Relaxed point defects in Na2PSe3 (C2/m)

Each is one defect in a periodic cell, named by the atoms that it adds and removes. Nearby atoms may have rearranged, and its site needn't be the most stable one. Unless it was free, the lattice is the bulk crystal's, which may come from another functional.

One interstitial Se atom (Na16P8Se25, charge +4), relaxed in r2SCAN+rVV10:
49
Lattice="-5.0742 -5.8575 7.8553 -5.0742 5.8575 7.8553 -8.8453 -5.8575 -6.7772" pbc="T T T"
P -8.776 -5.963 -5.532
Na -9.677 -3.671 -3.031
Se -8.395 -6.063 -0.954
Se -8.393 -1.605 -1.03
Se -11.732 -7.68 -0.774
Se -11.435 -4.044 -0.78
P -10.544 -5.952 -0.284
Na -3.48 -1.965 0.421
Na -6.981 -3.785 0.629
Na -10.487 -1.966 1.027
Na -13.922 -4.097 1.126
Na -13.988 -7.867 1.235
P -6.927 0.022 1.777
P -10.245 -5.917 1.954
Se -1.927 -0.043 2.13
Se -9.128 -7.86 2.333
Se -5.655 -1.592 2.401
Se -9.147 -4.151 2.538
Se -8.937 0.074 2.588
Se -12.673 -10.006 2.82
Se -12.224 -6.085 2.852
Se -12.766 -1.951 2.867
Na -4.284 -3.945 4.255
Na -7.713 -2.29 4.387
Na -7.72 2.081 4.539
Na -11.227 -3.989 4.613
Na -11.311 -0.105 4.669
Na -11.347 -8.014 4.814
Na -14.861 -2.205 4.911
Se -6.824 -0.228 6.244
Se -6.241 -4.109 6.331
Se -6.365 3.937 6.391
Se -10.135 -5.961 6.525
Se -9.854 1.754 6.574
Se -10.02 -1.929 6.673
Se -13.171 -3.888 6.949
Se -17.111 -6.072 7.049
P -8.804 -0.089 7.125
P -12.128 -5.867 7.379
Na -8.505 -4.136 8.115
Se -12.13 -2.026 8.544
Na -15.676 -4.068 8.591
P -8.591 -0.16 9.368
Se -7.559 -2.003 9.818
Se -7.536 1.658 9.888
Se -10.894 -3.888 9.97
Se -10.707 -0.145 10.118
Na -9.437 -2.227 12.096
P -10.285 -0.122 14.675

One interstitial Se atom (Na16P8Se25, charge -2), relaxed in r2SCAN+rVV10:
49
Lattice="-5.0742 -5.8575 7.8553 -5.0742 5.8575 7.8553 -8.8453 -5.8575 -6.7772" pbc="T T T"
P -8.622 -5.804 -5.635
Na -9.541 -3.637 -3.076
Se -8.205 -5.835 -1.654
Se -11.565 -4.065 -1.143
Se -8.131 -1.888 -1.027
Se -11.39 -7.669 -0.908
P -10.179 -5.76 -0.475
Na -3.441 -1.913 0.211
Na -7.159 -4.136 0.62
Na -10.479 -1.997 0.64
Na -13.688 -7.612 1.107
Na -13.704 -4.039 1.088
P -6.837 -0.082 1.722
P -10.969 -5.637 1.905
Se -1.827 0.027 1.931
Se -5.755 -1.94 2.16
Se -9.583 -7.524 2.321
Se -9.577 -3.976 2.519
Se -8.881 -0.113 2.532
Se -12.604 -9.824 2.706
Se -12.57 -1.763 2.663
Se -12.759 -5.803 3.352
Se -7.983 -7.042 4.012
Na -4.126 -3.609 4.107
Na -7.819 -2.349 4.288
Na -7.785 1.902 4.302
Na -11.217 -7.948 4.668
Na -11.33 -3.724 4.745
Na -14.596 -2.133 4.794
Se -6.593 -0.047 6.125
Se -6.137 -3.958 6.267
Se -6.105 4.063 6.306
Se -10.126 -5.898 6.43
Se -9.711 -1.877 6.525
Se -9.756 1.768 6.527
Se -16.965 -5.793 6.912
Se -13.272 -4.069 6.895
P -8.624 -0.031 6.988
P -12.139 -5.897 7.321
Na -8.499 -4.001 8.094
Na -12.121 -1.844 8.416
Na -15.489 -4.008 8.68
P -8.41 -0.005 9.255
Se -7.315 -1.841 9.708
Se -7.327 1.845 9.701
Se -10.79 -4.123 10.027
Se -10.434 -0.076 10.167
Na -9.291 -2.159 11.913
P -10.115 0.061 14.592

One interstitial Se atom (Na16P8Se25, charge -4), loosely relaxed in r2SCAN+rVV10:
49
Lattice="-5.0742 -5.8575 7.8553 -5.0742 5.8575 7.8553 -8.8453 -5.8575 -6.7772" pbc="T T T"
P -8.593 -5.864 -5.535
Na -9.569 -3.566 -2.975
Se -8.607 -5.851 -1.218
Se -7.999 -1.818 -1.166
Se -11.747 -7.711 -1.015
Se -11.762 -4.02 -1.007
P -10.691 -5.862 -0.511
Na -3.571 -1.851 0.337
Na -6.936 -3.96 0.589
Na -10.331 -1.737 0.676
Na -13.856 -7.712 1.115
Na -13.864 -4.015 1.142
P -10.523 -5.865 1.752
P -7.29 -0.006 1.851
Se -1.799 -0.013 2.048
Se -9.54 -7.777 2.137
Se -9.552 -3.944 2.146
Se -5.954 -1.816 2.319
Se -12.581 -9.886 2.781
Se -12.477 -5.872 2.761
Se -12.568 -1.839 2.773
Se -9.208 -0.029 3.046
Na -4.408 -3.815 3.906
Se -7.702 -5.869 4.136
Na -7.811 -2.788 4.32
Na -7.803 2.761 4.333
Na -11.106 -7.87 4.621
Na -11.134 -3.829 4.621
Na -14.635 -2.297 4.874
Se -6.457 0.015 5.976
Se -9.739 -5.841 6.107
Se -6.066 -3.975 6.464
Se -9.612 -1.846 6.502
Se -9.638 1.821 6.495
Se -6.042 3.958 6.455
Se -13.089 -4.052 6.696
Se -17.001 -5.854 6.91
P -8.429 -0.003 6.928
P -11.816 -5.857 7.344
Na -8.644 -4.01 8.219
Na -12.004 -1.903 8.43
Na -15.407 -4.144 8.553
P -8.444 -0.004 9.196
Se -7.258 -1.841 9.744
Se -7.279 1.848 9.746
Se -11.04 -4.04 10.174
Se -10.916 -0.011 10.394
Na -9.459 -2.058 11.756
P -10.125 -0.002 14.69

One interstitial Se atom (Na16P8Se25, charge +1, atomic moments summing to 0.6 μB), relaxed in r2SCAN+rVV10:
49
Lattice="-5.0742 -5.8575 7.8553 -5.0742 5.8575 7.8553 -8.8453 -5.8575 -6.7772" pbc="T T T"
P -8.739 -5.875 -5.656
Na -9.565 -3.759 -2.992
Se -8.501 -5.959 -1.135
Se -8.315 -1.764 -1.03
Se -11.768 -7.57 -0.836
Se -11.484 -3.922 -0.735
P -10.531 -5.851 -0.325
Na -6.884 -3.972 0.393
Na -3.541 -1.884 0.41
Na -10.397 -1.85 1.015
Na -13.865 -7.73 1.251
P -6.89 -0.013 1.7
Se -1.923 0.095 1.933
P -10.408 -5.964 1.953
Se -5.897 -1.911 2.192
Se -9.426 -7.855 2.456
Se -9.037 -4.288 2.549
Se -12.86 -1.947 2.61
Se -8.915 0.125 2.559
Se -12.573 -10.014 2.707
Se -12.397 -5.741 2.807
Na -4.137 -3.748 3.961
Se -7.754 -5.852 4.32
Na -7.88 -2.015 4.322
Na -7.607 2.004 4.332
Na -11.239 -3.7 4.647
Na -11.367 -7.966 4.693
Na -14.773 -2.11 4.864
Se -6.583 -0.134 6.096
Se -6.465 4.276 6.103
Se -6.073 -3.874 6.197
Se -10.188 -5.906 6.383
Se -9.858 -1.73 6.481
Se -9.599 1.905 6.462
Se -13.206 -3.959 6.804
Se -17.023 -5.987 6.92
P -8.61 0.005 6.952
P -12.196 -5.844 7.29
Na -5.109 1.842 7.642
Na -8.563 -3.941 7.936
Na -15.552 -4 8.468
Na -12.006 -1.928 8.558
P -8.376 -0.024 9.217
Se -7.368 -1.912 9.7
Se -7.186 1.753 9.686
Se -10.712 -4.137 10.02
Se -10.386 0.039 10.122
Na -9.339 -2.163 11.857
P -10.168 0.089 14.552

One interstitial Se atom (Na16P8Se25, charge +3, atomic moments summing to 0.7 μB), relaxed in r2SCAN+rVV10:
49
Lattice="-5.0742 -5.8575 7.8553 -5.0742 5.8575 7.8553 -8.8453 -5.8575 -6.7772" pbc="T T T"
P -8.753 -5.942 -5.547
Na -9.686 -3.64 -3
Se -8.477 -6.036 -0.966
Se -8.256 -1.925 -0.936
Se -11.766 -7.687 -0.767
Se -11.548 -4.048 -0.791
P -10.604 -5.929 -0.297
Na -3.467 -1.97 0.456
Na -6.87 -3.916 0.746
Na -10.484 -1.983 0.974
Na -13.922 -4.082 1.108
Na -13.978 -7.843 1.248
P -6.97 0.029 1.705
P -10.304 -5.896 1.948
Se -1.908 -0.013 2.107
Se -9.236 -7.88 2.318
Se -5.677 -1.534 2.424
Se -9.163 -4.16 2.53
Se -8.982 0.05 2.539
Se -12.657 -9.987 2.814
Se -12.26 -6.044 2.885
Se -12.747 -1.928 2.863
Na -4.193 -3.891 4.215
Na -7.758 -2.231 4.408
Na -7.717 2.018 4.53
Na -11.172 -3.984 4.679
Na -11.309 -0.085 4.721
Na -11.334 -8.057 4.806
Na -14.85 -2.19 4.914
Se -6.221 -4.083 6.321
Se -6.798 -0.221 6.256
Se -6.362 3.954 6.373
Se -10.137 -6.022 6.537
Se -9.812 1.774 6.612
Se -13.311 -4.197 6.672
Se -10.04 -1.875 6.718
Se -17.105 -6.056 7.045
P -8.775 -0.085 7.173
P -12.187 -5.975 7.294
Na -8.55 -4.073 8.115
Na -15.652 -4.089 8.537
Se -12.342 -2.011 8.605
P -8.493 -0.083 9.432
Se -7.48 -1.968 9.826
Se -11.025 -3.822 9.924
Se -7.313 1.695 9.85
Se -10.497 0.006 10.305
Na -9.439 -2.182 12.037
P -10.283 -0.104 14.658

One interstitial Se atom (Na16P8Se25, charge -3, atomic moments summing to 0.7 μB), relaxed in r2SCAN+rVV10:
49
Lattice="-5.0742 -5.8575 7.8553 -5.0742 5.8575 7.8553 -8.8453 -5.8575 -6.7772" pbc="T T T"
P -8.57 -5.856 -5.501
Na -9.665 -3.606 -2.992
Se -8.629 -5.848 -1.233
Se -8.11 -1.834 -1.116
Se -11.78 -7.689 -0.949
Se -11.795 -4.031 -0.934
P -10.69 -5.858 -0.464
Na -3.508 -1.861 0.22
Na -6.938 -3.987 0.533
Na -10.428 -1.827 0.675
Na -13.89 -7.668 1.189
Na -13.876 -4.038 1.233
P -10.466 -5.869 1.801
P -7.028 -0.004 1.778
Se -1.799 -0.016 2.017
Se -9.478 -7.773 2.164
Se -9.486 -3.957 2.188
Se -5.835 -1.834 2.233
Se -9.016 -0.022 2.723
Se -12.57 -9.879 2.848
Se -12.425 -5.877 2.813
Se -12.536 -1.816 2.843
Na -4.362 -3.879 3.97
Na -7.729 -2.816 4.324
Na -7.732 2.74 4.342
Se -7.704 -5.916 4.351
Na -11.13 -7.904 4.646
Na -11.18 -3.807 4.646
Na -14.717 -2.257 4.859
Se -6.483 0.031 5.974
Se -9.768 -5.838 6.089
Se -9.637 -1.847 6.408
Se -9.679 1.818 6.412
Se -5.989 -3.955 6.491
Se -5.971 3.933 6.502
Se -13.212 -4.032 6.756
Se -16.965 -5.859 6.926
P -8.483 -0.001 6.877
P -12.014 -5.855 7.317
Na -8.569 -4.009 8.096
Na -12.001 -1.866 8.38
Na -15.53 -4.052 8.554
P -8.558 0 9.165
Se -7.375 -1.829 9.732
Se -7.383 1.836 9.731
Se -10.921 -4.02 10.082
Se -10.957 0 10.385
Na -9.442 -1.987 11.824
P -10.072 -0.006 14.727

Na in place of one P atom (Na17P7Se24, charge +2), loosely relaxed in r2SCAN+rVV10:
48
Lattice="-5.0742 -5.8575 7.8553 -5.0742 5.8575 7.8553 -8.8453 -5.8575 -6.7772" pbc="T T T"
Se -8.993 -5.913 -5.591
Na -9.692 -3.403 -2.872
Se -8.598 -5.751 -1.262
Se -7.996 -1.927 -1.08
Se -11.615 -7.765 -0.945
Se -11.821 -4.112 -0.949
P -10.639 -5.872 -0.447
Na -3.641 -1.954 0.106
Na -10.48 -1.906 0.53
Na -7.02 -3.968 0.729
P -6.881 0.03 1.684
P -10.41 -5.86 1.846
Se -5.677 -1.71 2.202
Se -9.162 -7.575 2.356
Se -9.505 -3.93 2.367
Se -8.952 -0.092 2.429
Se -12.443 -6.047 2.678
Se -12.62 -1.851 2.66
Se -12.907 -9.797 2.755
Na -4.42 -3.758 4.013
Na -7.784 -2.149 4.242
Na -7.871 2.131 4.276
Na -11.292 -0.001 4.529
Na -11.063 -7.752 4.609
Na -11.445 -3.992 4.554
Na -14.664 -2.285 4.864
Se -6.712 0.067 6.062
Se -6.491 -4.135 6.218
Se -6.293 3.927 6.224
Se -9.786 -1.841 6.387
Se -9.936 1.77 6.44
Se -10.111 -5.72 6.464
Se -13.397 -4.147 6.749
Se -17.171 -5.783 6.906
P -8.711 0.004 6.932
P -12.157 -5.863 7.268
Na -5.13 -1.913 7.607
Na -5.11 1.804 7.903
Na -8.712 -3.828 8.201
Na -12.121 -1.911 8.204
Na -15.579 -3.9 8.745
P -8.499 0.021 9.215
Se -7.283 -1.739 9.677
Se -7.47 1.894 9.698
Se -10.992 -3.924 10.008
Se -10.515 -0.087 10.052
Na -9.379 -2.143 11.829
P -10.36 -0.042 14.409

Na in place of one P atom (Na17P7Se24, charge -2), relaxed in r2SCAN+rVV10:
48
Lattice="-5.0742 -5.8575 7.8553 -5.0742 5.8575 7.8553 -8.8453 -5.8575 -6.7772" pbc="T T T"
Na -9.742 -4.058 -3.254
Se -8.441 -5.834 -1.23
Se -8.129 -1.777 -1.127
Se -11.642 -4.064 -0.934
Se -11.549 -7.699 -0.761
P -10.478 -5.841 -0.425
Na -3.393 -1.795 0.047
Na -6.878 -3.934 0.463
Na -10.485 -1.888 0.634
P -6.865 -0.009 1.724
P -10.163 -5.674 1.839
Se -5.749 -1.822 2.129
Se -1.993 -0.432 2.127
Se -9.112 -3.846 2.298
Se -9.101 -7.436 2.481
Na -13.221 -0.122 2.598
Se -8.912 -0.033 2.559
Se -12.323 -5.506 2.713
Se -12.69 -3.079 2.797
Se -12.587 -9.214 2.999
Na -4.31 -3.756 4.048
Na -7.676 -2.185 4.33
Na -7.797 2.066 4.311
Na -11.105 -7.719 4.686
Na -14.763 -2.409 4.835
Na -11.011 -3.654 4.86
Se -6.322 -4.016 6.086
Se -6.654 -0.034 6.075
Se -9.864 1.658 6.325
Se -10.119 -5.73 6.534
Se -9.624 -1.991 6.628
Se -17.033 -5.773 6.869
Se -13.298 -4.006 6.894
P -8.667 -0.053 6.957
P -12.183 -5.824 7.328
Na -5.452 2.122 7.475
Na -5.072 -1.991 7.754
Na -8.242 -4.154 8.416
Na -11.989 -1.901 8.363
Na -15.622 -3.845 8.925
P -8.458 0.038 9.217
Se -7.572 2.008 9.609
Se -7.174 -1.646 9.764
Se -10.49 -0.065 10.041
Se -10.885 -4.023 10.09
Na -9.175 -1.99 11.863
Se -11.428 -1.734 13.58
P -10.296 -0.028 14.577

Na in place of one P atom (Na17P7Se24, charge -4), relaxed in r2SCAN+rVV10:
48
Lattice="-5.0742 -5.8575 7.8553 -5.0742 5.8575 7.8553 -8.8453 -5.8575 -6.7772" pbc="T T T"
Na -8.757 -5.857 -5.378
Na -9.75 -3.977 -3.172
Se -8.459 -5.842 -1.256
Se -8.213 -1.812 -1.106
Se -11.485 -7.762 -0.813
Se -11.601 -4.062 -0.829
P -10.463 -5.878 -0.368
Na -3.353 -1.786 0.165
Na -6.919 -3.977 0.397
Na -10.58 -1.886 0.907
Na -13.781 -7.937 1.064
Na -13.795 -3.688 1.188
P -6.9 -0.008 1.695
P -10.206 -5.849 1.897
Se -5.857 -1.879 2.106
Se -2.467 -0.141 2.247
Se -9.017 -4.073 2.343
Se -9.044 -7.64 2.381
Se -8.917 -0.032 2.571
Se -12.221 -5.841 2.667
Se -12.376 -2.095 3.015
Se -12.587 -9.493 3.052
Na -4.23 -3.594 4.002
Na -7.768 -2.137 4.308
Na -7.773 2.12 4.309
Na -11.194 -7.823 4.573
Na -11.193 -3.855 4.586
Na -14.64 -2.013 4.68
Se -6.312 -4.01 5.936
Se -6.237 3.971 5.9
Se -6.56 0.025 6.159
Se -9.736 1.769 6.434
Se -10.18 -5.804 6.476
Se -9.642 -1.888 6.54
Se -17.029 -5.81 6.702
Se -13.361 -4.049 6.817
P -8.589 -0.016 6.983
P -12.243 -5.847 7.289
Na -8.329 -4.07 8.22
Na -12.004 -1.896 8.268
Na -15.728 -4.009 8.915
P -8.372 0.028 9.248
Se -7.19 -1.758 9.738
Se -7.406 1.954 9.692
Se -10.926 -3.993 10
Se -10.428 -0.023 10.023
Na -9.226 -2.171 11.824
P -10.234 -0.001 14.455

Na in place of one P atom (Na17P7Se24, charge +1, atomic moments summing to 0.6 μB), loosely relaxed in r2SCAN+rVV10:
48
Lattice="-5.0742 -5.8575 7.8553 -5.0742 5.8575 7.8553 -8.8453 -5.8575 -6.7772" pbc="T T T"
Se -8.855 -5.863 -5.621
Na -9.68 -3.465 -2.886
Se -8.59 -5.804 -1.25
Se -8.136 -1.869 -1.045
Se -11.664 -7.721 -0.933
Se -11.764 -4.061 -0.923
P -10.629 -5.862 -0.428
Na -3.594 -1.974 0.137
Na -6.977 -3.938 0.595
Na -10.576 -1.945 0.757
P -6.861 0.026 1.678
P -10.377 -5.874 1.855
Se -5.705 -1.757 2.177
Se -9.255 -7.684 2.341
Se -9.307 -4.037 2.357
Se -8.933 -0.022 2.453
Se -12.416 -5.921 2.656
Se -12.852 -9.617 2.867
Se -12.709 -2.081 2.865
Na -4.359 -3.78 3.998
Na -7.8 -2.144 4.235
Na -7.83 2.167 4.263
Na -11.37 0.008 4.462
Na -11.234 -7.804 4.562
Na -11.322 -3.963 4.564
Na -14.708 -2.273 4.894
Se -6.439 -4.051 6.128
Se -6.704 0.027 6.062
Se -6.346 3.975 6.159
Se -10.132 -5.818 6.441
Se -9.858 -1.808 6.364
Se -9.909 1.78 6.387
Se -13.338 -4.083 6.78
Se -17.173 -5.841 6.883
P -8.717 -0.002 6.907
P -12.181 -5.859 7.267
Na -5.114 -1.926 7.687
Na -5.117 1.867 7.835
Na -8.664 -3.851 8.09
Na -12.126 -1.888 8.296
Na -15.688 -3.944 8.705
P -8.526 0.008 9.193
Se -7.326 -1.759 9.666
Se -7.419 1.832 9.675
Se -10.908 -3.96 9.992
Se -10.548 -0.034 10.033
Na -9.397 -2.097 11.843
P -10.375 -0.006 14.461

Na in place of one P atom (Na17P7Se24, charge -1, atomic moments summing to 0.6 μB), loosely relaxed in r2SCAN+rVV10:
48
Lattice="-5.0742 -5.8575 7.8553 -5.0742 5.8575 7.8553 -8.8453 -5.8575 -6.7772" pbc="T T T"
Na -9.626 -3.987 -3.336
Se -8.428 -5.828 -1.299
Se -11.633 -4.105 -1.055
Se -8.086 -1.81 -1.118
Se -11.543 -7.705 -0.876
P -10.464 -5.855 -0.496
Na -3.523 -1.887 0.078
Na -6.865 -3.932 0.516
Na -10.46 -2.007 0.609
Se -1.607 -0.298 1.616
P -6.876 -0.003 1.74
P -10.161 -5.714 1.795
Se -5.708 -1.783 2.199
Se -9.111 -3.892 2.276
Se -9.064 -7.451 2.432
Se -8.939 -0.068 2.537
Na -12.624 -0.036 2.575
Se -12.319 -5.566 2.688
Se -12.648 -3.121 2.713
Se -12.504 -9.042 2.964
Na -4.331 -3.893 4.166
Na -7.742 -2.18 4.322
Na -7.905 2.003 4.314
Na -11.001 -7.66 4.715
Na -14.7 -2.339 4.708
Na -11.024 -3.702 4.828
Se -6.484 4.115 5.799
Se -6.696 -0.058 6.077
Se -6.44 -3.998 6.192
Se -9.9 1.653 6.369
Se -10.104 -5.704 6.589
Se -9.677 -1.975 6.626
P -5.553 -5.902 6.91
Se -13.327 -4.042 6.856
P -8.697 -0.059 6.983
Se -17.23 -5.831 7.289
P -12.183 -5.833 7.336
Na -5.437 2.059 7.434
Na -5.084 -1.943 7.748
Na -12.018 -1.916 8.323
Na -8.404 -4.014 8.452
Na -15.566 -3.769 8.889
P -8.491 0.028 9.249
Se -7.555 1.956 9.628
Se -7.208 -1.636 9.819
Se -10.938 -3.999 10.141
Se -10.512 -0.078 10.088
Na -9.189 -1.892 11.999

Na in place of one P atom (Na17P7Se24, charge -3, atomic moments summing to 0.6 μB), loosely relaxed in r2SCAN+rVV10:
48
Lattice="-5.0742 -5.8575 7.8553 -5.0742 5.8575 7.8553 -8.8453 -5.8575 -6.7772" pbc="T T T"
Na -9.764 -3.988 -3.172
Se -8.456 -5.848 -1.237
Se -8.178 -1.788 -1.092
Se -11.617 -4.075 -0.876
Se -11.526 -7.738 -0.782
P -10.471 -5.87 -0.379
Na -3.367 -1.804 0.093
Na -6.898 -3.941 0.432
Na -10.58 -1.893 0.847
Na -13.86 -7.875 1.016
P -6.862 -0.004 1.703
P -10.217 -5.806 1.895
Se -5.781 -1.845 2.11
Se -2.255 -0.227 2.197
Se -9.061 -4.009 2.321
Se -9.078 -7.587 2.424
Na -13.536 -0.01 2.537
Se -8.883 -0.022 2.573
Se -12.24 -5.771 2.709
Se -12.572 -2.433 2.864
Se -12.613 -9.339 3.037
Na -4.245 -3.694 4.028
Na -7.727 -2.158 4.296
Na -7.755 2.116 4.306
Na -11.159 -7.745 4.628
Na -11.076 -3.747 4.678
Na -14.704 -2.21 4.759
Se -6.287 4.029 5.848
Se -6.317 -4.004 5.992
Se -6.613 0 6.11
Se -9.804 1.713 6.363
Se -10.143 -5.77 6.492
Se -9.639 -1.946 6.56
Se -17.037 -5.797 6.814
Se -13.313 -4.028 6.848
P -8.639 -0.038 6.949
P -12.201 -5.833 7.303
Na -5.172 2.057 7.723
Na -8.282 -4.08 8.279
Na -12 -1.911 8.313
Na -15.682 -3.938 8.937
P -8.424 0.022 9.213
Se -7.476 1.948 9.625
Se -7.188 -1.698 9.747
Se -10.865 -4.02 10.042
Se -10.459 -0.049 10.024
Na -9.201 -2.047 11.863
P -10.281 0 14.524

Na in place of one Se atom (Na17P8Se23, charge +1), loosely relaxed in r2SCAN+rVV10:
48
Lattice="-5.0742 -5.8575 7.8553 -5.0742 5.8575 7.8553 -8.8453 -5.8575 -6.7772" pbc="T T T"
P -8.633 -5.861 -5.666
Na -9.594 -3.662 -3.022
Se -8.481 -5.846 -1.177
Se -8.093 -1.833 -1.143
Se -11.625 -7.681 -0.924
Se -11.641 -4.044 -0.923
P -10.545 -5.857 -0.418
Na -3.487 -1.858 0.285
Na -6.911 -3.917 0.521
Na -10.379 -1.965 0.646
Na -13.855 -7.741 1.016
Na -13.847 -3.982 1.041
P -7.03 -0.006 1.726
P -10.304 -5.856 1.868
Se -1.79 -0.008 1.982
Se -5.777 -1.805 2.158
Se -9.179 -7.664 2.373
Se -9.204 -4.034 2.38
Se -12.563 -9.898 2.697
Se -12.338 -5.872 2.697
Se -12.541 -1.811 2.694
Na -4.286 -3.737 3.959
Na -7.573 -2.307 4.344
Na -7.587 2.335 4.353
Na -11.165 -7.773 4.579
Na -11.191 -3.944 4.579
Na -11.285 0.003 4.651
Na -14.655 -2.196 4.836
Se -6.597 0.015 6.016
Se -6.218 -4.039 6.267
Se -6.184 4.025 6.268
Se -9.707 -1.825 6.362
Se -9.724 1.824 6.37
Se -10.056 -5.85 6.455
Se -13.191 -4.039 6.718
Se -17.004 -5.844 6.895
P -8.589 0.003 6.899
P -12.097 -5.858 7.312
Na -8.583 -3.999 8.163
Na -11.975 -1.94 8.352
Na -15.457 -3.884 8.53
P -8.391 0.002 9.189
Se -7.301 -1.832 9.652
Se -7.312 1.84 9.658
Se -10.881 -4.046 10.021
Se -10.423 -0.009 10
Na -9.342 -2.121 11.812
P -10.166 0.004 14.546

Na in place of one Se atom (Na17P8Se23, charge +3), relaxed in r2SCAN+rVV10:
48
Lattice="-5.0742 -5.8575 7.8553 -5.0742 5.8575 7.8553 -8.8453 -5.8575 -6.7772" pbc="T T T"
P -8.737 -5.858 -5.642
Na -9.739 -3.739 -2.997
Se -8.556 -5.843 -1.147
Se -8.096 -1.832 -0.99
Se -11.698 -7.669 -0.866
Se -11.738 -4.072 -0.864
P -10.608 -5.859 -0.361
Na -3.355 -1.916 0.095
Na -6.963 -4.019 0.562
Na -10.529 -2.05 0.737
P -6.209 0 1.459
P -10.347 -5.857 1.925
Se -1.931 -0.009 1.921
Se -5.631 -1.872 2.225
Se -9.219 -7.673 2.424
Se -9.238 -4.032 2.429
Se -12.711 -9.886 2.759
Se -12.368 -5.864 2.78
Se -12.691 -1.82 2.751
Na -4.101 -3.889 4.096
Na -11.276 -7.896 4.546
Na -11.294 -3.819 4.549
Na -7.713 -2.427 4.458
Na -7.713 2.437 4.461
Na -11.425 0.004 4.676
Na -14.788 -2.124 4.855
Se -6.727 0.008 5.998
Se -6.119 -4.02 6.211
Se -6.102 4.011 6.208
Se -10.049 -5.853 6.313
Se -9.843 -1.823 6.395
Se -9.852 1.825 6.399
Se -13.188 -4.035 6.872
P -8.712 0.003 6.9
Se -16.921 -5.847 7.035
P -12.076 -5.857 7.171
Na -5.059 -1.831 7.83
Na -5.081 1.834 7.859
Na -8.438 -3.942 7.957
Na -12.028 -1.833 8.399
Na -15.602 -3.821 8.629
P -8.486 -0.001 9.185
Se -7.383 -1.83 9.643
Se -7.405 1.838 9.654
Se -10.715 -3.98 10.078
Se -10.482 -0.006 10.091
Na -9.152 -1.959 11.949
P -10.134 0.001 14.571

Na in place of one Se atom (Na17P8Se23, charge -1), loosely relaxed in r2SCAN+rVV10:
48
Lattice="-5.0742 -5.8575 7.8553 -5.0742 5.8575 7.8553 -8.8453 -5.8575 -6.7772" pbc="T T T"
P -8.696 -5.853 -5.665
Na -9.609 -3.625 -3.053
Se -11.883 -3.881 -1.422
Se -8.568 -5.756 -1.221
Se -11.705 -7.541 -0.973
Se -8.242 -1.708 -1.035
P -10.725 -5.57 -0.416
Na -3.514 -1.886 0.36
Na -7.015 -3.908 0.461
Na -10.563 -2.29 0.628
Na -13.769 -4.033 0.85
Na -13.796 -7.732 1.084
P -10.159 -6.196 1.834
P -6.941 0.062 1.821
Se -1.866 0.057 1.946
Se -5.851 -1.868 2.168
Se -9.141 -4.233 2.454
Se -12.572 -9.93 2.713
Se -12.278 -5.922 2.668
Se -12.652 -1.842 2.711
Se -9.182 -8.086 3.007
Na -4.16 -3.589 4.003
Na -7.739 -2.487 4.295
Na -7.373 2.05 4.356
Na -11.203 -4.049 4.528
Na -11.372 -7.765 4.679
Na -11.359 0.044 4.717
Na -14.703 -2.039 4.926
Se -6.64 -0.191 6.046
Se -6.307 4.137 6.241
Se -6.151 -3.955 6.257
Se -9.635 1.831 6.373
Se -10.111 -5.915 6.497
Se -9.873 -1.803 6.461
Se -13.115 -3.905 6.814
P -8.639 -0.039 6.93
Se -16.993 -5.817 6.972
P -12.126 -5.795 7.405
Na -8.532 -3.977 7.998
Na -15.452 -3.659 8.598
Na -12.195 -1.893 8.762
P -8.371 0.022 9.193
Se -7.179 1.799 9.623
Se -7.367 -1.856 9.656
Se -10.577 -4.14 10.021
Se -10.4 0.175 10.026
Na -9.44 -1.892 11.78
P -10.178 0.032 14.551

Na in place of one Se atom (Na17P8Se23, charge -3), loosely relaxed in r2SCAN+rVV10:
48
Lattice="-5.0742 -5.8575 7.8553 -5.0742 5.8575 7.8553 -8.8453 -5.8575 -6.7772" pbc="T T T"
P -8.787 -5.804 -5.685
Na -9.69 -3.575 -3.065
Se -8.584 -5.72 -1.248
Se -11.789 -3.892 -0.995
Se -8.112 -1.734 -1.038
Se -11.754 -7.514 -0.942
P -10.643 -5.683 -0.413
Na -3.327 -2.129 0.363
Na -6.914 -3.97 0.519
Na -10.501 -1.942 0.668
Na -13.947 -7.706 1.19
P -10.217 -5.916 1.761
P -6.766 0.007 1.819
Se -1.973 0.1 1.86
Se -5.59 -1.887 2.073
Se -9.31 -3.941 2.313
Se -12.705 -9.853 2.642
Se -12.285 -5.895 2.671
Se -12.67 -1.722 2.659
Na -10.527 0.514 3.937
Na -4.174 -3.631 4.025
Na -7.453 -2.379 4.088
Na -7.3 1.827 4.461
Na -11.054 -7.852 4.628
Na -11.233 -4.048 4.564
Na -14.677 -1.929 4.867
Se -9.841 -1.781 5.27
Se -6.185 -3.92 6.204
Se -6.72 -0.281 6.223
Se -6.32 4.102 6.178
Se -9.996 -5.92 6.497
Se -9.719 1.656 6.538
Se -13.039 -3.942 6.846
Se -17.062 -5.824 6.938
P -8.889 -0.406 6.977
P -12.009 -5.809 7.401
Na -8.743 -3.502 7.681
Na -5.149 1.828 7.874
Na -15.546 -3.755 8.407
Na -12.294 -1.99 9.057
P -8.296 0.164 9.241
Se -7.392 -1.846 9.799
Se -10.421 -4.152 9.987
Se -10.39 0.167 10.174
Se -7.014 1.825 10.167
Se -14.296 -3.086 10.714
Na -9.427 -1.975 11.796
P -10.256 0.045 14.538
